Relaxed structures from a DFT study of the reaction O-H* + ZnEt2 → O-ZnEt* + C2H6 (first ligand exchange) on hydroxylated wurtzite ZnO(0001), with 5.6 bridging OH per nm²

They can include metastable forms and reference structures, such as a clean host or a free molecule. Learned potentials proposed many of the starting structures, and made any amorphous part.

A slab (C4H22O54Zn49), relaxed in r2SCAN+rVV10 with the first 54 atoms held:
129
Lattice="11.174 0 0 -5.587 9.677 0 0 0 27.5" pbc="T T F"
H 0.863 1.576 6
H 6.45 1.576 6
H 0.863 4.802 6
H 6.45 4.801 6
H 0.863 8.027 6
H 6.45 8.027 6
O 0.86 1.577 6.964
O 6.447 1.577 6.964
O 3.672 3.197 6.997
O 9.259 3.197 6.997
O 0.86 4.803 6.964
O 6.447 4.803 6.964
O -1.915 6.423 6.997
O 3.672 6.423 6.997
O 0.86 8.028 6.964
O 6.447 8.029 6.964
O -1.915 9.648 6.997
O 3.672 9.649 6.997
Zn 4.475 1.585 7.592
Zn 10.062 1.585 7.592
Zn 1.898 3.19 7.625
Zn 7.486 3.19 7.625
Zn -1.112 4.81 7.592
Zn 4.475 4.81 7.592
Zn -3.689 6.416 7.625
Zn 1.899 6.416 7.625
Zn -1.112 8.036 7.592
Zn 4.475 8.036 7.592
Zn -3.689 9.642 7.625
Zn 1.898 9.642 7.625
O 4.606 1.587 9.586
O 10.193 1.587 9.586
O 1.751 3.179 9.559
O 7.339 3.179 9.559
O -0.981 4.812 9.586
O 4.606 4.812 9.586
O 1.752 6.405 9.559
O 7.339 6.405 9.559
O -0.981 8.038 9.586
O 4.606 8.038 9.586
O -3.836 9.63 9.559
O 1.751 9.63 9.559
Zn 3.638 3.2 10.166
Zn 9.225 3.2 10.166
Zn -1.949 6.425 10.166
Zn 3.638 6.425 10.166
Zn -1.949 9.651 10.166
Zn 3.638 9.651 10.166
Zn 0.864 1.565 10.272
Zn 6.451 1.565 10.272
Zn 0.864 4.791 10.272
Zn 6.451 4.79 10.272
Zn 0.864 8.016 10.272
Zn 6.451 8.016 10.272
O 3.603 3.155 12.146
O 9.197 3.222 12.123
O 3.579 6.406 12.134
O -1.985 6.474 12.134
O -1.954 9.601 12.137
O 3.588 9.673 12.137
O 0.872 1.562 12.23
O 6.466 1.605 12.237
O 0.899 4.773 12.232
O 6.45 4.808 12.211
O 0.906 8.025 12.242
O 6.413 8.011 12.198
Zn 4.56 1.541 12.735
Zn 10.132 1.605 12.716
Zn -1.026 4.85 12.67
Zn 4.546 4.797 12.701
Zn 4.517 8.035 12.708
Zn -0.978 8.025 12.829
Zn -3.791 9.591 12.839
Zn 1.796 3.157 12.927
Zn 7.392 3.229 12.909
Zn 7.36 6.425 12.895
Zn 1.777 9.657 12.946
Zn 1.777 6.4 12.963
O 4.5 4.753 14.635
O -1.02 4.943 14.585
O 4.424 8.055 14.64
O 4.547 1.46 14.689
O 10.126 1.689 14.666
O 7.313 6.454 14.848
O -0.876 8.024 14.788
O -3.812 9.516 14.792
O 7.376 0.119 14.934
O 7.447 3.331 14.901
O 1.81 3.052 14.979
O 1.777 6.294 14.964
Zn 9.282 0.04 15.343
Zn 3.745 3.117 15.335
Zn -1.969 6.478 15.344
Zn 0.759 1.404 15.36
Zn 6.372 1.741 15.396
Zn -1.827 3.341 15.358
Zn 0.738 4.692 15.427
Zn 3.686 6.391 15.351
Zn -1.941 9.552 15.398
Zn 6.274 4.867 15.543
Zn 6.219 8.006 15.525
Zn 0.864 8.04 15.734
O 10.927 0.047 16.646
O 5.367 3.088 16.67
O 5.285 6.406 16.673
O -0.497 3.847 16.848
O -1.824 6.326 17.286
O -2.015 9.284 17.338
H -0.204 3.229 17.524
H -1.364 5.489 17.467
H 10.885 0.037 17.606
H 7.774 0.578 17.609
H 5.355 3.022 17.629
H 5.21 6.406 17.631
H 2.565 7.772 17.608
C 1.536 8.167 17.614
H 3.587 0.417 17.853
H 6.135 0.347 18.202
C 1.55 9.582 18.198
H 0.997 7.491 18.291
Zn -1.482 7.76 18.484
H 1.92 9.621 19.23
C -1.097 8.021 20.379
H -0.572 8.975 20.497
H -0.391 7.253 20.71
H -3.061 8.772 20.987
H -2.867 7.042 21.208
C -2.343 7.998 21.272
H -2.101 8.161 22.328

A slab (C4H22O54Zn49), relaxed in r2SCAN+rVV10 with the first 54 atoms held:
129
Lattice="11.174 0 0 -5.587 9.677 0 0 0 27.5" pbc="T T F"
H 0.863 1.576 6
H 6.45 1.576 6
H 0.863 4.802 6
H 6.45 4.801 6
H 0.863 8.027 6
H 6.45 8.027 6
O 0.86 1.577 6.964
O 6.447 1.577 6.964
O 3.672 3.197 6.997
O 9.259 3.197 6.997
O 0.86 4.803 6.964
O 6.447 4.803 6.964
O -1.915 6.423 6.997
O 3.672 6.423 6.997
O 0.86 8.028 6.964
O 6.447 8.029 6.964
O -1.915 9.648 6.997
O 3.672 9.649 6.997
Zn 4.475 1.585 7.592
Zn 10.062 1.585 7.592
Zn 1.898 3.19 7.625
Zn 7.486 3.19 7.625
Zn -1.112 4.81 7.592
Zn 4.475 4.81 7.592
Zn -3.689 6.416 7.625
Zn 1.899 6.416 7.625
Zn -1.112 8.036 7.592
Zn 4.475 8.036 7.592
Zn -3.689 9.642 7.625
Zn 1.898 9.642 7.625
O 4.606 1.587 9.586
O 10.193 1.587 9.586
O 1.751 3.179 9.559
O 7.339 3.179 9.559
O -0.981 4.812 9.586
O 4.606 4.812 9.586
O 1.752 6.405 9.559
O 7.339 6.405 9.559
O -0.981 8.038 9.586
O 4.606 8.038 9.586
O -3.836 9.63 9.559
O 1.751 9.63 9.559
Zn 3.638 3.2 10.166
Zn 9.225 3.2 10.166
Zn -1.949 6.425 10.166
Zn 3.638 6.425 10.166
Zn -1.949 9.651 10.166
Zn 3.638 9.651 10.166
Zn 0.864 1.565 10.272
Zn 6.451 1.565 10.272
Zn 0.864 4.791 10.272
Zn 6.451 4.79 10.272
Zn 0.864 8.016 10.272
Zn 6.451 8.016 10.272
O 3.588 3.173 12.13
O 9.178 3.199 12.128
O -1.962 6.446 12.131
O 3.612 6.395 12.127
O -2.011 9.631 12.118
O 3.566 9.638 12.137
O 0.861 1.593 12.219
O 6.48 1.582 12.245
O 0.892 4.779 12.222
O 6.478 4.82 12.235
O 0.888 8.023 12.248
O 6.443 8.032 12.211
Zn 4.549 1.556 12.694
Zn 10.132 1.573 12.702
Zn -1.019 4.811 12.683
Zn 4.558 4.776 12.701
Zn 4.542 8.03 12.706
Zn -1.025 8.064 12.749
Zn 7.381 3.208 12.928
Zn 1.802 6.385 12.906
Zn 7.397 6.455 12.899
Zn -3.827 9.65 12.912
Zn 1.788 3.173 12.972
Zn 1.774 9.64 12.973
O 4.55 1.482 14.61
O 10.046 1.564 14.627
O 4.572 4.706 14.642
O -1.045 4.821 14.607
O 4.479 8.004 14.633
O -1.012 8.117 14.695
O 1.855 6.333 14.896
O -3.723 6.512 14.886
O -3.895 9.649 14.862
O 1.814 3.154 14.968
O 7.387 3.275 14.968
O 1.73 9.639 15.034
Zn 9.316 3.213 15.331
Zn 3.75 6.343 15.325
Zn -1.816 6.455 15.327
Zn 3.727 3.094 15.367
Zn 6.366 4.937 15.397
Zn -2.022 9.646 15.416
Zn 3.684 9.621 15.382
Zn 6.304 1.662 15.459
Zn 0.782 7.906 15.457
Zn 0.646 1.554 15.583
Zn 0.7 4.755 15.578
Zn 6.253 8.059 15.558
O 5.359 6.32 16.642
O -0.186 6.409 16.647
O -0.306 3.183 16.69
O 5.28 9.626 16.696
O 5.114 2.667 16.82
O 3.792 0.235 17.324
H 4.231 1.105 17.361
H 2.417 7.683 17.404
H 7.068 0.37 17.533
H -2.945 6.51 17.523
H -0.413 3.184 17.645
H 5.381 3.206 17.57
H 5.335 6.357 17.603
H -0.355 6.45 17.599
H 5.199 9.617 17.653
H -3.573 8.05 18.097
C 2.374 8.249 18.347
C 1.279 9.321 18.334
C -3.122 7.107 18.428
Zn -0.601 8.663 18.356
H 3.384 8.649 18.512
H 7.291 6.558 19.003
H 2.194 7.502 19.126
C -1.831 7.353 19.209
H 6.941 0.23 19.261
H -1.376 6.392 19.484
H -2.08 7.817 20.172

A slab (C4H22O54Zn49), relaxed in r2SCAN+rVV10 with the first 54 atoms held:
129
Lattice="11.174 0 0 -5.587 9.677 0 0 0 27.5" pbc="T T F"
H 0.863 1.576 6
H 6.45 1.576 6
H 0.863 4.802 6
H 6.45 4.801 6
H 0.863 8.027 6
H 6.45 8.027 6
O 0.86 1.577 6.964
O 6.447 1.577 6.964
O 3.672 3.197 6.997
O 9.259 3.197 6.997
O 0.86 4.803 6.964
O 6.447 4.803 6.964
O -1.915 6.423 6.997
O 3.672 6.423 6.997
O 0.86 8.028 6.964
O 6.447 8.029 6.964
O -1.915 9.648 6.997
O 3.672 9.649 6.997
Zn 4.475 1.585 7.592
Zn 10.062 1.585 7.592
Zn 1.898 3.19 7.625
Zn 7.486 3.19 7.625
Zn -1.112 4.81 7.592
Zn 4.475 4.81 7.592
Zn -3.689 6.416 7.625
Zn 1.899 6.416 7.625
Zn -1.112 8.036 7.592
Zn 4.475 8.036 7.592
Zn -3.689 9.642 7.625
Zn 1.898 9.642 7.625
O 4.606 1.587 9.586
O 10.193 1.587 9.586
O 1.751 3.179 9.559
O 7.339 3.179 9.559
O -0.981 4.812 9.586
O 4.606 4.812 9.586
O 1.752 6.405 9.559
O 7.339 6.405 9.559
O -0.981 8.038 9.586
O 4.606 8.038 9.586
O -3.836 9.63 9.559
O 1.751 9.63 9.559
Zn 3.638 3.2 10.166
Zn 9.225 3.2 10.166
Zn -1.949 6.425 10.166
Zn 3.638 6.425 10.166
Zn -1.949 9.651 10.166
Zn 3.638 9.651 10.166
Zn 0.864 1.565 10.272
Zn 6.451 1.565 10.272
Zn 0.864 4.791 10.272
Zn 6.451 4.79 10.272
Zn 0.864 8.016 10.272
Zn 6.451 8.016 10.272
O 3.572 3.197 12.124
O 9.16 3.186 12.123
O -1.996 6.435 12.136
O 3.598 6.419 12.12
O -1.998 9.629 12.135
O 3.592 9.642 12.122
O 0.889 1.57 12.228
O 6.463 1.592 12.227
O 0.875 4.783 12.224
O 6.481 4.808 12.228
O 6.475 8.025 12.228
O 0.882 8.029 12.259
Zn 4.541 1.581 12.676
Zn 10.149 1.584 12.678
Zn -1.046 4.803 12.673
Zn 4.566 4.798 12.673
Zn -1.043 8.032 12.742
Zn 4.567 8.033 12.691
Zn 1.798 6.38 12.898
Zn 1.796 9.675 12.912
Zn 1.777 3.177 12.964
Zn 7.365 3.2 12.965
Zn 7.371 6.419 12.971
Zn -3.807 9.635 12.965
O 4.505 1.591 14.593
O 10.105 1.57 14.598
O -1.081 4.783 14.59
O 4.53 4.8 14.592
O 4.519 8.031 14.613
O -1.005 8.032 14.711
O 7.378 0.011 14.948
O 1.806 6.368 14.923
O 1.775 3.19 14.972
O 7.363 3.19 14.971
O 7.393 6.419 14.965
O -3.795 9.641 14.955
Zn 0.839 8.018 15.246
Zn 3.693 3.204 15.315
Zn 9.279 3.175 15.32
Zn 3.729 6.408 15.32
Zn 3.723 9.642 15.339
Zn -1.877 6.392 15.38
Zn -1.9 9.663 15.38
Zn 6.226 1.601 15.55
Zn 0.646 4.781 15.548
Zn 0.658 1.566 15.579
Zn 6.255 4.815 15.579
Zn 6.262 8.028 15.616
O -0.359 3.156 16.714
O 5.237 3.209 16.712
O 5.265 6.403 16.683
O 5.279 9.642 16.696
O -0.412 6.223 16.805
O 5.072 0.158 16.854
H -3.139 8.022 17.237
H 4.828 0.804 17.527
H -0.65 5.647 17.541
H 2.192 7.229 17.493
H 2.147 8.996 17.497
H 5.142 6.428 17.635
H 5.159 9.597 17.649
H -0.484 3.044 17.66
H 5.134 3.333 17.66
H -2.932 5.683 18.061
C 2.196 8.112 18.146
C -2.723 7.854 18.248
Zn -0.745 8.051 18.229
H 3.18 8.135 18.637
C -3.188 6.487 18.764
H 6.903 6.418 18.922
H -3.163 8.648 18.864
C 1.017 8.081 19.121
H -2.715 6.235 19.717
H 1.117 7.211 19.78
H 1.073 8.954 19.783

A slab (C4H22O54Zn49), relaxed in r2SCAN+rVV10 with the first 54 atoms held:
129
Lattice="11.174 0 0 -5.587 9.677 0 0 0 27.5" pbc="T T F"
H 0.863 1.576 6
H 6.45 1.576 6
H 0.863 4.802 6
H 6.45 4.802 6
H 0.863 8.027 6
H 6.45 8.027 6
O 0.86 1.577 6.964
O 6.447 1.577 6.964
O 3.672 3.197 6.997
O 9.259 3.197 6.997
O 0.86 4.803 6.964
O 6.447 4.803 6.964
O -1.915 6.423 6.997
O 3.672 6.423 6.997
O 0.86 8.028 6.964
O 6.447 8.029 6.964
O -1.915 9.648 6.997
O 3.672 9.648 6.997
Zn 4.475 1.585 7.592
Zn 10.062 1.585 7.592
Zn 1.898 3.19 7.626
Zn 7.486 3.19 7.626
Zn -1.112 4.81 7.592
Zn 4.475 4.81 7.592
Zn -3.688 6.416 7.626
Zn 1.898 6.416 7.626
Zn -1.112 8.036 7.592
Zn 4.475 8.036 7.592
Zn -3.688 9.642 7.626
Zn 1.898 9.642 7.626
O 4.606 1.587 9.586
O 10.193 1.587 9.586
O 1.752 3.179 9.559
O 7.339 3.179 9.559
O -0.981 4.812 9.586
O 4.606 4.812 9.586
O 1.752 6.405 9.559
O 7.339 6.405 9.559
O -0.981 8.038 9.586
O 4.606 8.038 9.586
O -3.836 9.63 9.559
O 1.752 9.63 9.559
Zn 3.638 3.2 10.166
Zn 9.225 3.2 10.166
Zn -1.949 6.425 10.166
Zn 3.638 6.425 10.166
Zn -1.949 9.651 10.166
Zn 3.638 9.651 10.166
Zn 0.864 1.565 10.272
Zn 6.451 1.565 10.272
Zn 0.864 4.791 10.272
Zn 6.451 4.79 10.272
Zn 0.864 8.016 10.272
Zn 6.451 8.016 10.272
O 3.598 3.202 12.116
O 9.18 3.22 12.143
O -1.995 6.419 12.135
O 3.59 6.419 12.122
O 3.572 9.644 12.132
O -2.019 9.661 12.115
O 0.87 1.553 12.223
O 6.489 1.576 12.228
O 0.877 4.78 12.242
O 6.48 4.797 12.229
O 0.889 8.027 12.234
O 6.465 8.018 12.23
Zn 4.568 1.582 12.661
Zn 10.129 1.585 12.679
Zn -1.033 4.823 12.741
Zn 4.568 4.812 12.687
Zn 4.552 8.035 12.692
Zn -1.04 8.052 12.657
Zn 1.799 3.148 12.906
Zn 1.79 6.403 12.915
Zn 7.37 3.19 12.973
Zn 7.368 6.411 12.959
Zn -3.811 9.626 12.961
Zn 1.776 9.645 12.969
O 4.549 1.608 14.572
O 10.084 1.592 14.603
O 4.536 4.825 14.608
O 4.495 8.035 14.617
O -1.055 8.121 14.573
O -1.004 4.881 14.706
O 1.833 3.095 14.91
O 1.782 6.369 14.931
O 7.393 3.191 14.975
O 7.398 6.423 14.953
O -3.812 9.624 14.96
O 1.756 9.626 15.006
Zn 3.686 0.032 15.336
Zn 3.744 3.202 15.31
Zn 9.303 3.225 15.337
Zn -1.87 6.517 15.338
Zn 3.689 9.654 15.327
Zn 0.809 4.684 15.41
Zn 3.712 6.415 15.354
Zn 0.704 7.982 15.439
Zn 0.648 1.536 15.565
Zn 6.233 1.578 15.601
Zn 6.276 4.814 15.595
Zn 6.244 8.017 15.576
O -0.299 3.162 16.688
O 5.282 3.218 16.702
O 5.308 6.432 16.694
O 5.25 9.649 16.701
O 5.066 0.128 16.816
O -0.475 6.907 16.858
H 2.448 4.943 17.007
H -0.753 7.708 17.329
H 8.338 4.434 17.453
H 4.834 0.559 17.644
H -0.461 3.036 17.629
H 5.132 3.293 17.648
H 5.18 6.418 17.646
H 5.133 9.65 17.655
H -2.945 6.125 17.924
C 2.076 5.289 17.987
H 2.423 6.331 18.054
Zn 0.094 5.369 18.174
C -2.839 5.11 18.321
H 2.485 3.372 18.939
H 7.415 4.889 18.878
H 3.849 4.489 19.029
C 2.752 4.427 19.058
C -1.566 4.953 19.161
H -1.536 3.944 19.59
H -1.628 5.62 20.031
H 2.446 4.717 20.066

A slab (H12O54Zn48), relaxed in r2SCAN+rVV10 with the first 54 atoms held:
114
Lattice="11.174 0 0 -5.587 9.677 0 0 0 27.5" pbc="T T F"
H 0.863 1.576 6
H 6.45 1.576 6
H 0.863 4.802 6
H 6.45 4.802 6
H 0.863 8.027 6
H 6.45 8.027 6
O 0.86 1.577 6.964
O 6.447 1.577 6.964
O 3.672 3.197 6.997
O 9.259 3.197 6.997
O 0.86 4.803 6.964
O 6.447 4.803 6.964
O -1.915 6.423 6.997
O 3.672 6.423 6.997
O 0.86 8.028 6.964
O 6.447 8.029 6.964
O -1.915 9.648 6.997
O 3.672 9.648 6.997
Zn 4.475 1.585 7.592
Zn 10.062 1.585 7.592
Zn 1.898 3.19 7.626
Zn 7.486 3.19 7.626
Zn -1.112 4.81 7.592
Zn 4.475 4.81 7.592
Zn -3.688 6.416 7.626
Zn 1.898 6.416 7.626
Zn -1.112 8.036 7.592
Zn 4.475 8.036 7.592
Zn -3.688 9.642 7.626
Zn 1.898 9.642 7.626
O 4.606 1.587 9.586
O 10.193 1.587 9.586
O 1.752 3.179 9.559
O 7.339 3.179 9.559
O -0.981 4.812 9.586
O 4.606 4.812 9.586
O 1.752 6.405 9.559
O 7.339 6.405 9.559
O -0.981 8.038 9.586
O 4.606 8.038 9.586
O -3.836 9.63 9.559
O 1.752 9.63 9.559
Zn 3.638 3.2 10.166
Zn 9.225 3.2 10.166
Zn -1.949 6.425 10.166
Zn 3.638 6.425 10.166
Zn -1.949 9.651 10.166
Zn 3.638 9.651 10.166
Zn 0.864 1.565 10.272
Zn 6.451 1.565 10.272
Zn 0.864 4.791 10.272
Zn 6.451 4.79 10.272
Zn 0.864 8.016 10.272
Zn 6.451 8.016 10.272
O 3.593 3.155 12.144
O 9.165 3.252 12.131
O -1.973 6.401 12.135
O 3.618 6.452 12.149
O -1.979 9.614 12.118
O 3.644 9.661 12.12
O 0.889 1.557 12.214
O 6.441 1.575 12.22
O 6.416 4.757 12.194
O 6.464 8.015 12.2
O 0.91 8.056 12.23
O 0.869 4.806 12.313
Zn 10.14 1.631 12.68
Zn 4.532 4.793 12.709
Zn -1.017 8.022 12.708
Zn 4.548 1.531 12.772
Zn -1.073 4.812 12.838
Zn 7.34 6.373 12.831
Zn 4.592 8.068 12.782
Zn 7.429 0.017 12.895
Zn 1.795 3.134 12.914
Zn 7.353 3.183 12.941
Zn 1.818 6.46 12.9
Zn -3.785 9.605 12.915
O -1.025 1.792 14.574
O 4.39 4.781 14.634
O -0.935 7.935 14.633
O 4.461 1.429 14.706
O 4.632 8.126 14.721
O 7.28 6.244 14.754
O 7.534 0.078 14.865
O 7.285 3.172 14.897
O -1.04 4.886 14.858
O -3.795 9.581 14.862
O 1.759 3.13 14.996
O 1.821 6.497 15.007
Zn 0.846 4.82 15.12
Zn 3.708 3.101 15.348
Zn -2.057 6.493 15.336
Zn 3.797 6.493 15.341
Zn 9.428 0.122 15.391
Zn 0.713 1.44 15.437
Zn 0.843 8.22 15.355
Zn 9.159 3.211 15.505
Zn 6.193 4.745 15.531
Zn -1.904 9.442 15.523
Zn 6.266 1.565 15.576
Zn 6.474 7.905 15.615
O 5.251 3.16 16.707
O 5.359 6.398 16.693
O -2.79 7.848 16.697
O -0.049 9.554 16.693
O 10.794 0.453 16.825
H 10.407 1.193 17.338
O -1.533 2.91 17.316
H 5.251 6.428 17.647
H 5.134 3.184 17.66
H -2.717 7.773 17.651
H -0.006 9.493 17.651
H 9.098 3.328 17.987

A slab (C2H16O54Zn49), relaxed in r2SCAN+rVV10 with the first 54 atoms held:
121
Lattice="11.174 0 0 -5.587 9.677 0 0 0 27.5" pbc="T T F"
H 0.863 1.576 6
H 6.45 1.576 6
H 0.863 4.802 6
H 6.45 4.801 6
H 0.863 8.027 6
H 6.45 8.027 6
O 0.86 1.577 6.964
O 6.447 1.577 6.964
O 3.672 3.197 6.997
O 9.259 3.197 6.997
O 0.86 4.803 6.964
O 6.447 4.803 6.964
O -1.915 6.423 6.997
O 3.672 6.423 6.997
O 0.86 8.028 6.964
O 6.447 8.029 6.964
O -1.915 9.648 6.997
O 3.672 9.649 6.997
Zn 4.475 1.585 7.592
Zn 10.062 1.585 7.592
Zn 1.898 3.19 7.625
Zn 7.486 3.19 7.625
Zn -1.112 4.81 7.592
Zn 4.475 4.81 7.592
Zn -3.689 6.416 7.625
Zn 1.899 6.416 7.625
Zn -1.112 8.036 7.592
Zn 4.475 8.036 7.592
Zn -3.689 9.642 7.625
Zn 1.898 9.642 7.625
O 4.606 1.587 9.586
O 10.193 1.587 9.586
O 1.751 3.179 9.559
O 7.339 3.179 9.559
O -0.981 4.812 9.586
O 4.606 4.812 9.586
O 1.752 6.405 9.559
O 7.339 6.405 9.559
O -0.981 8.038 9.586
O 4.606 8.038 9.586
O -3.836 9.63 9.559
O 1.751 9.63 9.559
Zn 3.638 3.2 10.166
Zn 9.225 3.2 10.166
Zn -1.949 6.425 10.166
Zn 3.638 6.425 10.166
Zn -1.949 9.651 10.166
Zn 3.638 9.651 10.166
Zn 0.864 1.565 10.272
Zn 6.451 1.565 10.272
Zn 0.864 4.791 10.272
Zn 6.451 4.79 10.272
Zn 0.864 8.016 10.272
Zn 6.451 8.016 10.272
O 3.559 3.193 12.144
O 9.153 3.181 12.117
O -1.991 6.408 12.125
O 3.611 6.431 12.124
O -1.987 9.642 12.118
O 3.588 9.663 12.143
O 6.455 1.558 12.228
O 0.9 4.807 12.237
O 6.458 4.8 12.222
O 0.899 8.045 12.217
O 6.477 8.006 12.221
O 0.877 1.577 12.257
Zn 4.548 1.586 12.698
Zn 10.127 1.6 12.73
Zn -1.031 4.782 12.662
Zn 4.55 4.802 12.695
Zn -1.014 8.026 12.664
Zn 4.564 8.05 12.69
Zn 7.346 3.18 12.934
Zn 1.804 6.444 12.916
Zn -3.789 9.613 12.902
Zn 1.765 3.196 12.984
Zn 7.378 6.395 12.951
Zn 1.782 9.643 12.989
O 4.474 1.581 14.626
O -1.025 4.709 14.576
O 4.498 4.802 14.623
O -1.024 8.008 14.583
O 4.577 8.089 14.619
O 10.12 1.659 14.677
O 7.293 3.173 14.908
O 7.431 6.372 14.945
O 1.868 6.495 14.902
O -3.749 9.569 14.902
O 1.807 9.653 14.992
O 1.715 3.196 15.083
Zn 9.311 0.004 15.341
Zn -1.806 6.371 15.26
Zn 3.758 6.463 15.306
Zn -1.848 9.597 15.314
Zn 0.743 1.46 15.418
Zn 3.686 3.198 15.358
Zn 9.186 3.227 15.382
Zn 0.726 4.943 15.464
Zn 6.231 1.566 15.567
Zn 6.257 4.787 15.57
Zn 0.663 7.984 15.638
Zn 6.317 7.986 15.559
O 10.949 0.064 16.682
O 5.259 3.18 16.716
O -0.228 6.263 16.656
O 5.33 6.437 16.673
O -0.311 9.59 16.696
O -1.539 3.636 17.272
H 10.897 0.153 17.638
H 5.252 6.469 17.63
H -0.465 9.534 17.643
H 5.14 3.183 17.669
H -3.517 7.82 17.795
H 9.149 3.098 17.903
Zn -1.451 5.555 17.883
C -3.157 7.704 18.824
H -2.294 8.368 18.926
H 7.494 5.615 19.063
C -2.788 6.249 19.132
H -3.945 8.096 19.481
H -2.438 6.164 20.166

A slab (C2H16O54Zn49), relaxed in r2SCAN+rVV10 with the first 54 atoms held:
121
Lattice="11.174 0 0 -5.587 9.677 0 0 0 27.5" pbc="T T F"
H 0.863 1.576 6
H 6.45 1.576 6
H 0.863 4.802 6
H 6.45 4.801 6
H 0.863 8.027 6
H 6.45 8.027 6
O 0.86 1.577 6.964
O 6.447 1.577 6.964
O 3.672 3.197 6.997
O 9.259 3.197 6.997
O 0.86 4.803 6.964
O 6.447 4.803 6.964
O -1.915 6.423 6.997
O 3.672 6.423 6.997
O 0.86 8.028 6.964
O 6.447 8.029 6.964
O -1.915 9.648 6.997
O 3.672 9.649 6.997
Zn 4.475 1.585 7.592
Zn 10.062 1.585 7.592
Zn 1.898 3.19 7.625
Zn 7.486 3.19 7.625
Zn -1.112 4.81 7.592
Zn 4.475 4.81 7.592
Zn -3.689 6.416 7.625
Zn 1.899 6.416 7.625
Zn -1.112 8.036 7.592
Zn 4.475 8.036 7.592
Zn -3.689 9.642 7.625
Zn 1.898 9.642 7.625
O 4.606 1.587 9.586
O 10.193 1.587 9.586
O 1.751 3.179 9.559
O 7.339 3.179 9.559
O -0.981 4.812 9.586
O 4.606 4.812 9.586
O 1.752 6.405 9.559
O 7.339 6.405 9.559
O -0.981 8.038 9.586
O 4.606 8.038 9.586
O -3.836 9.63 9.559
O 1.751 9.63 9.559
Zn 3.638 3.2 10.166
Zn 9.225 3.2 10.166
Zn -1.949 6.425 10.166
Zn 3.638 6.425 10.166
Zn -1.949 9.651 10.166
Zn 3.638 9.651 10.166
Zn 0.864 1.565 10.272
Zn 6.451 1.565 10.272
Zn 0.864 4.791 10.272
Zn 6.451 4.79 10.272
Zn 0.864 8.016 10.272
Zn 6.451 8.016 10.272
O 3.561 3.193 12.144
O 9.153 3.182 12.115
O -1.991 6.407 12.122
O 3.615 6.433 12.124
O -1.987 9.64 12.119
O 3.589 9.667 12.144
O 6.454 1.556 12.227
O 0.901 4.807 12.237
O 6.459 4.801 12.222
O 0.897 8.048 12.217
O 6.479 8.003 12.223
O 0.874 1.576 12.259
Zn 4.549 1.584 12.698
Zn 10.124 1.604 12.737
Zn -1.033 4.783 12.663
Zn 4.552 4.802 12.694
Zn -1.015 8.022 12.671
Zn 4.566 8.054 12.688
Zn 7.346 3.178 12.93
Zn 1.805 6.447 12.909
Zn -3.789 9.611 12.901
Zn 1.766 3.194 12.98
Zn 7.384 6.393 12.954
Zn 1.783 9.644 12.991
O 4.473 1.577 14.627
O -1.022 4.707 14.575
O 4.498 4.804 14.623
O -1.032 7.995 14.587
O 4.58 8.099 14.619
O 10.114 1.672 14.686
O 7.286 3.168 14.9
O 7.434 6.365 14.948
O 1.874 6.499 14.893
O -3.753 9.566 14.903
O 1.806 9.653 14.996
O 1.717 3.195 15.08
Zn 9.311 0.012 15.347
Zn -1.806 6.356 15.299
Zn 3.764 6.469 15.299
Zn -1.847 9.591 15.309
Zn 0.741 1.459 15.413
Zn 3.688 3.197 15.357
Zn 9.176 3.241 15.393
Zn 0.735 4.949 15.434
Zn 6.322 7.979 15.547
Zn 6.23 1.563 15.57
Zn 6.26 4.781 15.564
Zn 0.661 7.985 15.638
O -0.222 6.269 16.639
O 10.945 0.079 16.689
O 5.26 3.179 16.714
O 5.337 6.447 16.673
O -0.319 9.582 16.702
O -1.662 3.733 17.282
H 10.875 0.191 17.641
H 5.226 6.481 17.627
H -0.476 9.506 17.648
H 5.14 3.182 17.667
H 9.009 3.217 17.917
Zn -1.174 5.529 18.066
H -2.36 8.144 19.216
C -1.861 6.097 19.801
H -2.896 5.755 19.906
H -0.757 7.977 19.916
C -1.788 7.617 19.986
H -1.301 5.597 20.597
H -2.179 7.946 20.956
